Relaxed surfaces of MoNb2CN2 (P-6m2)

Miller indices refer to the conventional cell with roughly a = 8.8 Å, c = 2.9 Å. A slab's termination, or an adsorbate's site, needn't be the most stable one. Unless it was free, the lattice is the bulk crystal's, which may come from another functional.

A (10-10) slab (6 C, 6 Mo, 12 N and 12 Nb atoms), relaxed in r2SCAN with the first 12 atoms held:
36
Lattice="2.8508 0 0 0 8.832 0 0 0 28.378" pbc="T T F"
Nb 0 1.472 12.481
Nb 0 4.416 12.464
Nb 0 7.36 12.481
N 1.425 0 13.339
N 1.425 2.93 13.322
N 1.425 5.902 13.322
Nb 0 2.93 15.039
Nb 0 5.902 15.039
Mo 0 0 15.053
C 1.425 1.438 15.9
N 1.425 4.416 15.897
C 1.425 7.394 15.9
Nb 0 1.495 7.396
Nb 0 7.337 7.396
Mo 0 4.416 7.53
N 1.425 0 8.234
C 1.425 2.954 8.24
C 1.425 5.878 8.24
Nb 0 0 9.918
Mo 0 2.954 9.924
Mo 0 5.878 9.924
C 1.425 4.416 10.744
N 1.425 1.479 10.775
N 1.425 7.353 10.775
Mo 0 1.452 17.581
Nb 0 4.416 17.592
Mo 0 7.38 17.581
C 1.425 0 18.41
N 1.425 2.93 18.43
N 1.425 5.902 18.43
Nb 0 0 20.185
Nb 0 2.939 20.192
Nb 0 5.893 20.192
N 1.425 1.486 20.797
N 1.425 4.416 20.793
N 1.425 7.346 20.797

A (11-20) slab (9 C, 9 Mo, 18 N and 18 Nb atoms), relaxed in r2SCAN with the first 24 atoms held:
54
Lattice="2.8508 0 0 0 15.2975 0 0 0 28.021" pbc="T T F"
N 1.425 1.695 11.806
Nb 0 3.4 11.813
C 1.425 6.818 11.847
Mo 0 8.487 11.833
N 1.425 11.89 11.799
Nb 0 13.606 11.799
Nb 0 0.849 13.285
N 1.425 4.258 13.285
Mo 0 5.972 13.285
C 1.425 9.309 13.285
Nb 0 11.032 13.285
N 1.425 14.464 13.285
C 1.425 6.818 14.724
Mo 0 8.487 14.738
N 1.425 1.695 14.765
Nb 0 3.4 14.758
N 1.425 11.89 14.772
Nb 0 13.606 14.772
Mo 0 0.839 16.249
N 1.425 4.241 16.215
Nb 0 5.957 16.215
N 1.425 9.344 16.222
Nb 0 11.048 16.229
C 1.425 14.467 16.263
Nb 0 10.992 7.501
Mo 0 0.789 7.557
N 1.425 9.526 7.598
C 1.425 14.62 7.598
C 1.425 1.681 8.938
Nb 0 3.286 8.867
Nb 0 8.485 8.877
N 1.425 11.939 8.876
Mo 0 13.631 8.854
N 1.425 6.932 9.032
N 1.425 4.256 10.305
Nb 0 6 10.318
C 1.425 14.462 10.315
Mo 0 0.833 10.353
N 1.425 9.352 10.367
Nb 0 11.055 10.353
C 1.425 1.65 17.739
Nb 0 3.385 17.738
N 1.425 6.85 17.726
Nb 0 8.559 17.734
N 1.425 11.911 17.69
Mo 0 13.599 17.67
N 1.425 4.408 19.023
N 1.425 9.473 19.01
Mo 0 0.725 19.101
Nb 0 5.857 19.091
C 1.425 14.451 19.097
Nb 0 11.054 19.199
N 1.425 12.046 20.474
Nb 0 13.571 20.513

A (60-61) slab (27 C, 27 Mo, 54 N and 54 Nb atoms), relaxed in r2SCAN with the first 54 atoms held:
162
Lattice="8.832 0 0 4.416 18.7373 0 0 0 24.3169" pbc="T T F"
Nb 1.486 0.171 10.904
Mo 4.416 0.165 10.917
Nb 7.346 0.171 10.904
Nb 2.944 6.42 10.897
Nb 5.888 6.42 10.897
Nb 8.832 6.427 10.881
Nb 4.416 12.666 10.896
Mo 7.38 12.67 10.886
Mo 10.284 12.67 10.886
N 1.486 4.775 11.083
N 4.416 4.768 11.098
N 7.346 4.775 11.083
N 2.937 11.019 11.086
N 5.895 11.019 11.086
C 8.832 11.033 11.055
N 4.416 17.256 11.106
C 7.394 17.255 11.108
C 10.27 17.255 11.108
Nb 8.832 9.029 12.045
Mo 7.38 15.273 12.05
Mo 10.284 15.273 12.05
Nb 1.486 2.773 12.068
Mo 4.416 2.767 12.081
Nb 7.346 2.773 12.068
Nb 2.944 9.022 12.06
Nb 5.888 9.022 12.06
Nb 4.416 15.268 12.06
N 7.346 7.378 12.246
N 10.318 7.378 12.246
C 8.832 13.636 12.218
C 2.978 1.12 12.272
C 5.854 1.12 12.272
N 8.832 1.122 12.269
N 4.416 7.371 12.262
N 5.895 13.622 12.25
N 11.769 13.622 12.25
Nb 1.486 5.376 13.231
Mo 4.416 5.37 13.244
Nb 7.346 5.376 13.231
Nb 2.944 11.625 13.224
Nb 5.888 11.625 13.224
Nb 8.832 11.632 13.209
Nb 4.416 17.871 13.224
Mo 7.38 17.875 13.214
Mo 10.284 17.875 13.214
C 2.978 3.723 13.436
C 5.854 3.723 13.436
N 8.832 3.724 13.433
N 4.416 9.973 13.426
N 7.346 9.98 13.41
N 10.318 9.98 13.41
N 5.895 16.224 13.414
C 8.832 16.238 13.382
N 11.769 16.224 13.414
Mo 1.411 4.736 7.534
Nb 4.416 4.653 7.482
Mo 7.421 4.736 7.534
Nb 2.881 10.863 7.491
Nb 5.951 10.863 7.491
Nb 4.416 17.121 7.493
Nb 7.404 17.162 7.515
Nb 10.26 17.162 7.515
C 8.832 3.257 7.637
Mo 8.832 10.959 7.557
N 2.948 3.255 7.714
N 5.884 3.255 7.714
C 7.439 9.426 7.734
C 10.225 9.426 7.734
N 4.416 9.484 7.691
N 5.903 15.736 7.674
N 11.761 15.736 7.674
N 8.832 15.711 7.781
Nb 2.948 1.239 8.528
Nb 5.884 1.239 8.528
Nb 8.832 1.221 8.542
Nb 4.416 7.49 8.497
Nb 5.911 13.723 8.521
Nb 11.753 13.723 8.521
Mo 7.39 7.462 8.579
Mo 10.274 7.462 8.579
Mo 8.832 13.683 8.628
N 2.978 5.84 8.719
N 5.854 5.84 8.719
C 8.832 5.832 8.704
N 4.416 12.074 8.735
C 7.37 12.073 8.723
C 10.294 12.073 8.723
N 5.907 18.319 8.687
N 8.832 18.328 8.713
N 11.757 18.319 8.687
Nb 8.832 3.82 9.747
Nb 4.416 10.068 9.746
Nb 2.944 3.817 9.753
Nb 5.888 3.817 9.753
Mo 7.381 10.073 9.754
Mo 10.283 10.073 9.754
Nb 5.903 16.302 9.764
Mo 8.832 16.287 9.8
Nb 11.761 16.302 9.764
N 1.479 2.127 9.915
N 4.416 2.122 9.932
N 7.353 2.127 9.915
N 2.949 8.387 9.927
N 5.883 8.387 9.927
C 8.832 8.394 9.904
N 4.416 14.617 9.924
C 7.376 14.614 9.953
C 10.288 14.614 9.953
Mo 2.966 1.751 14.346
Mo 5.866 1.751 14.346
Nb 8.832 1.754 14.342
Nb 8.832 14.255 14.348
Mo 4.416 7.976 14.373
Nb 7.349 7.999 14.358
Nb 10.315 7.999 14.358
Nb 5.885 14.25 14.357
Nb 11.779 14.25 14.357
N 1.485 0.092 14.544
C 4.416 0.101 14.54
N 7.347 0.092 14.544
N 4.416 12.61 14.526
C 2.97 6.318 14.564
C 5.862 6.318 14.564
N 8.832 6.325 14.576
N 7.359 12.586 14.564
N 10.305 12.586 14.564
Mo 2.953 4.32 15.563
Mo 5.879 4.32 15.563
Nb 8.832 4.318 15.617
Mo 4.416 10.534 15.622
Nb 7.364 10.552 15.625
Nb 10.3 10.552 15.625
Nb 5.889 16.824 15.612
Nb 8.832 16.822 15.605
Nb 11.775 16.824 15.612
N 1.481 2.643 15.695
N 7.351 2.643 15.695
C 4.416 2.678 15.712
N 8.832 8.87 15.721
N 4.416 15.142 15.71
N 7.346 15.15 15.723
N 10.318 15.15 15.723
C 2.973 8.852 15.77
C 5.859 8.852 15.77
Nb 1.475 0.735 16.593
Nb 4.416 0.708 16.618
Nb 7.357 0.735 16.593
C 4.416 5.475 16.624
Mo 2.937 6.897 16.566
Mo 5.895 6.897 16.566
Nb 8.832 6.934 16.6
Mo 4.416 13.121 16.585
Nb 7.391 13.198 16.629
Nb 10.273 13.198 16.629
N 1.481 5.448 16.674
N 7.351 5.448 16.674
C 2.986 11.741 16.663
C 5.846 11.741 16.663
N 8.832 11.711 16.692
N 7.342 17.95 16.681
N 10.322 17.95 16.681
N 4.416 17.959 16.662
